Relaxed structures: P-3m1 Cs2PtC2(10-10) on I41/amd Mg2NF(101)

3 cells of Cs2PtC2(10-10) on 4 of Mg2NF(101), with [1-210] along [11-1]; the film is strained by +2.9% and −0.6% in the plane and −1.3% along its normal. The learned potential PET-MAD placed the film on the substrate, for up to three pairs of terminations. DFT then relaxed up to 6 Å on each side of the interface, with the rest of the substrate held and the rest of the film rigid, and the same atoms of each slab alone.

The interface (30 C, 30 Cs, 40 F, 80 Mg, 40 N and 15 Pt atoms), relaxed in r2SCAN+rVV10:
235
Lattice="-2.0781 5.4084 0 -14.5465 -5.4084 0 0 0 56" pbc="T T F"
F -14.551 0.215 6.787
F -10.395 0.215 6.787
F -6.239 0.215 6.787
F -2.083 0.215 6.787
Mg -12.473 -0.011 7.067
Mg -8.317 -0.011 7.067
Mg -4.161 -0.011 7.067
Mg -2.083 5.397 7.067
N -12.473 -1.835 7.843
N -8.316 -1.835 7.843
N -6.239 3.573 7.843
N -2.082 3.573 7.843
Mg -14.55 -2.114 7.923
Mg -10.394 -2.114 7.923
Mg -6.238 -2.114 7.923
Mg -4.16 3.295 7.923
Mg -12.471 -3.795 8.47
Mg -10.393 1.613 8.47
Mg -6.237 1.613 8.47
Mg -2.081 1.613 8.47
N -14.55 -4.143 8.691
N -12.472 1.265 8.691
N -8.316 1.265 8.691
N -4.16 1.265 8.691
Mg -12.47 -0.698 9.618
Mg -8.314 -0.698 9.618
Mg -4.158 -0.698 9.618
Mg -2.08 4.71 9.618
F -14.549 -1.059 9.762
F -10.393 -1.059 9.762
F -6.236 -1.059 9.762
F -4.158 4.349 9.762
F -12.469 -3.314 10.657
F -10.391 2.095 10.657
F -6.235 2.095 10.657
F -2.079 2.095 10.657
Mg -14.548 -3.625 10.779
Mg -10.392 -3.625 10.779
Mg -8.314 1.783 10.779
Mg -4.157 1.783 10.779
N -12.47 -0.177 11.637
N -8.313 -0.177 11.637
N -4.157 -0.177 11.637
N -2.079 5.231 11.637
Mg -14.547 -0.516 11.779
Mg -10.391 -0.516 11.779
Mg -6.235 -0.516 11.779
Mg -2.079 -0.516 11.779
Mg -12.468 -2.145 12.442
Mg -8.312 -2.145 12.442
Mg -6.234 3.263 12.442
Mg -2.078 3.263 12.442
N -14.546 -2.486 12.584
N -10.39 -2.486 12.584
N -8.312 2.923 12.584
N -4.156 2.923 12.584
Mg -14.546 -4.45 13.401
Mg -12.468 0.958 13.401
Mg -8.312 0.958 13.401
Mg -4.156 0.958 13.401
F -14.546 0.618 13.543
F -10.39 0.618 13.543
F -6.234 0.618 13.543
F -2.078 0.618 13.543
F -12.468 -1.687 14.502
F -8.312 -1.687 14.502
F -6.234 3.721 14.502
F -2.078 3.721 14.502
Mg -14.546 -2.028 14.644
Mg -10.39 -2.028 14.644
Mg -6.234 -2.028 14.644
Mg -4.156 3.381 14.644
N -14.546 -3.992 15.462
N -12.468 1.416 15.462
N -8.312 1.416 15.462
N -4.156 1.416 15.462
Mg -12.468 -4.333 15.603
Mg -10.39 1.076 15.603
Mg -6.234 1.076 15.603
Mg -2.078 1.076 15.603
Mg -12.468 -0.548 16.279
Mg -8.312 -0.548 16.279
Mg -4.156 -0.548 16.279
Mg -2.078 4.86 16.279
N -14.546 -0.889 16.421
N -10.39 -0.889 16.421
N -6.234 -0.889 16.421
N -4.156 4.52 16.421
Mg -14.546 -2.853 17.239
Mg -10.39 -2.853 17.239
Mg -8.312 2.555 17.239
Mg -4.156 2.555 17.239
F -12.468 -3.194 17.38
F -10.39 2.215 17.38
F -6.234 2.215 17.38
F -2.078 2.215 17.38
F -12.468 -0.09 18.34
F -8.312 -0.09 18.34
F -4.156 -0.09 18.34
F -2.078 5.318 18.34
Mg -14.546 -0.431 18.481
Mg -10.39 -0.431 18.481
Mg -6.234 -0.431 18.481
Mg -2.078 -0.431 18.481
N -14.546 -2.395 19.299
N -10.39 -2.395 19.299
N -8.312 3.013 19.299
N -4.156 3.013 19.299
Mg -12.468 -2.736 19.441
Mg -8.312 -2.736 19.441
Mg -6.234 2.673 19.441
Mg -2.078 2.673 19.441
Mg -14.546 -4.357 20.12
Mg -12.48 1.042 20.111
Mg -8.31 1.033 20.096
Mg -4.146 1.046 20.105
N -10.397 0.707 20.241
N -6.223 0.706 20.236
N -14.554 0.705 20.277
N -2.072 0.7 20.273
Mg -14.555 -1.253 21.125
Mg -10.4 -1.258 21.1
Mg -6.227 -1.254 21.077
Mg -4.142 4.146 21.113
F -12.477 -1.561 21.246
F -8.319 -1.533 21.19
F -6.22 3.796 21.238
F -2.072 3.803 21.263
F -10.409 -3.838 22.139
F -8.292 1.537 22.11
F -4.146 1.579 22.138
F -14.55 -3.793 22.159
Mg -10.393 1.223 22.238
Mg -6.224 1.225 22.244
Mg -12.478 -4.194 22.338
Mg -2.069 1.204 22.325
N -6.223 -0.768 23.122
N -2.077 -0.766 23.214
N -10.382 -0.734 23.184
N -14.557 -0.717 23.255
Mg -8.313 -1.081 23.353
Mg -4.142 -1.115 23.39
Mg -12.47 -1.043 23.413
Mg -2.08 4.326 23.453
Mg -10.37 -2.782 23.932
Mg -8.315 2.645 23.874
Mg -4.161 2.609 23.939
N -8.287 -3.021 23.961
Mg -14.539 -2.745 23.955
N -12.466 -2.998 24.109
N -6.245 2.321 24.062
N -2.08 2.338 24.132
Mg -6.212 0.42 24.744
Mg -10.326 0.603 24.775
Mg -2.11 0.461 24.936
F -4.207 0.266 25.011
F -12.411 0.413 24.975
Mg -14.565 0.611 25.007
F -14.57 -5.176 25.091
F -8.297 0.297 25.087
Cs -11.591 -1.352 27.117
Cs -1.918 3.248 27.102
Cs -6.763 2.079 27.24
C -14.127 -4.678 28.32
Pt -12.175 -4.372 28.26
C -10.25 -3.808 28.338
C -9.171 -3.14 28.39
C -4.689 -0.449 28.44
Pt -2.758 0.056 28.352
C -0.83 0.51 28.351
Pt -7.555 -1.983 28.484
C -5.878 -0.894 28.499
Cs -9.255 0.338 30.03
Cs -14.093 -1.748 30.089
Cs -4.473 2.394 30.123
Cs -10.356 -3.241 31.565
Cs -5.659 -1.361 31.64
Cs -0.746 0.365 31.618
C -15.74 -2.109 33.234
C -14.585 -1.617 33.247
Pt -12.738 -0.964 33.24
C -10.891 -0.306 33.234
C -9.736 0.186 33.247
Pt -7.889 0.839 33.24
C -6.042 1.496 33.234
C -4.887 1.989 33.247
Pt -3.04 2.642 33.24
Cs -13.054 -4.155 34.837
Cs -8.205 -2.353 34.837
Cs -3.356 -0.55 34.837
Cs -11.38 -0.469 36.461
Cs -6.531 1.334 36.461
Cs -1.682 3.137 36.461
C -14.701 -4.814 38.051
C -13.546 -4.321 38.065
Pt -11.699 -3.668 38.058
C -9.852 -3.011 38.051
C -8.697 -2.518 38.065
Pt -6.85 -1.865 38.058
C -5.003 -1.208 38.051
C -3.848 -0.715 38.065
Pt -2.001 -0.062 38.058
Cs -14.093 -1.451 39.655
Cs -9.244 0.352 39.655
Cs -4.395 2.154 39.655
Cs -10.341 -3.173 41.278
Cs -5.492 -1.37 41.278
Cs -0.643 0.433 41.278
C -15.74 -2.109 42.869
C -14.585 -1.617 42.883
Pt -12.738 -0.964 42.875
C -10.891 -0.306 42.869
C -9.736 0.186 42.883
Pt -7.889 0.839 42.875
C -6.042 1.496 42.869
C -4.887 1.989 42.883
Pt -3.04 2.642 42.875
Cs -13.054 -4.155 44.472
Cs -8.205 -2.353 44.472
Cs -3.356 -0.55 44.472
Cs -11.327 -0.445 46.026
Cs -6.479 1.358 46.026
Cs -1.63 3.161 46.026
C -14.336 -4.665 47.678
C -13.149 -4.224 47.667
Pt -11.317 -3.545 47.678
C -9.487 -2.862 47.678
C -8.3 -2.421 47.667
Pt -6.468 -1.742 47.678
C -4.639 -1.059 47.678
C -3.452 -0.618 47.667
Pt -1.62 0.061 47.678
Cs -14.079 -1.49 49.203
Cs -9.231 0.313 49.203
Cs -4.382 2.116 49.203

The strained slab of P-3m1 Cs2PtC2(10-10) alone (30 C, 30 Cs and 15 Pt atoms), relaxed in r2SCAN+rVV10:
75
Lattice="-2.0781 5.4084 0 -14.5465 -5.4084 0 0 0 35.84" pbc="T T F"
Cs -11.471 -0.612 6.818
Cs -6.731 1.484 6.816
Cs -1.81 3.105 6.809
C -13.987 -4.596 8.269
Pt -12.138 -3.957 8.276
C -10.315 -3.253 8.274
C -9.159 -2.735 8.267
Pt -7.371 -1.94 8.275
C -5.565 -1.191 8.268
C -4.369 -0.774 8.261
Pt -2.51 -0.167 8.273
C -0.649 0.432 8.274
Cs -14.16 -1.589 9.941
Cs -9.354 0.351 9.94
Cs -4.5 2.175 9.94
Cs -10.429 -3.214 11.491
Cs -5.589 -1.384 11.486
Cs -0.728 0.378 11.493
C -15.724 -2.111 13.093
C -14.569 -1.618 13.106
Pt -12.722 -0.965 13.099
C -10.875 -0.308 13.093
C -9.72 0.185 13.106
Pt -7.873 0.838 13.099
C -6.027 1.495 13.093
C -4.871 1.988 13.106
Pt -3.025 2.641 13.099
Cs -13.038 -4.157 14.696
Cs -8.189 -2.354 14.696
Cs -3.34 -0.551 14.696
Cs -11.364 -0.47 16.32
Cs -6.515 1.333 16.32
Cs -1.667 3.135 16.32
C -14.685 -4.815 17.91
C -13.53 -4.322 17.924
Pt -11.683 -3.669 17.917
C -9.836 -3.012 17.91
C -8.681 -2.519 17.924
Pt -6.834 -1.866 17.917
C -4.987 -1.209 17.91
C -3.832 -0.717 17.924
Pt -1.986 -0.064 17.917
Cs -14.077 -1.453 19.514
Cs -9.228 0.35 19.514
Cs -4.379 2.153 19.514
Cs -10.325 -3.174 21.137
Cs -5.476 -1.372 21.137
Cs -0.627 0.431 21.137
C -15.724 -2.111 22.728
C -14.569 -1.618 22.741
Pt -12.722 -0.965 22.734
C -10.875 -0.308 22.728
C -9.72 0.185 22.741
Pt -7.873 0.838 22.734
C -6.027 1.495 22.728
C -4.871 1.988 22.741
Pt -3.025 2.641 22.734
Cs -13.038 -4.157 24.331
Cs -8.189 -2.354 24.331
Cs -3.34 -0.551 24.331
Cs -11.312 -0.446 25.885
Cs -6.463 1.357 25.885
Cs -1.614 3.16 25.885
C -14.321 -4.666 27.537
C -13.134 -4.225 27.527
Pt -11.302 -3.546 27.537
C -9.472 -2.863 27.537
C -8.285 -2.422 27.527
Pt -6.453 -1.743 27.537
C -4.623 -1.06 27.537
C -3.436 -0.62 27.527
Pt -1.604 0.06 27.537
Cs -14.064 -1.491 29.062
Cs -9.215 0.312 29.062
Cs -4.366 2.115 29.062
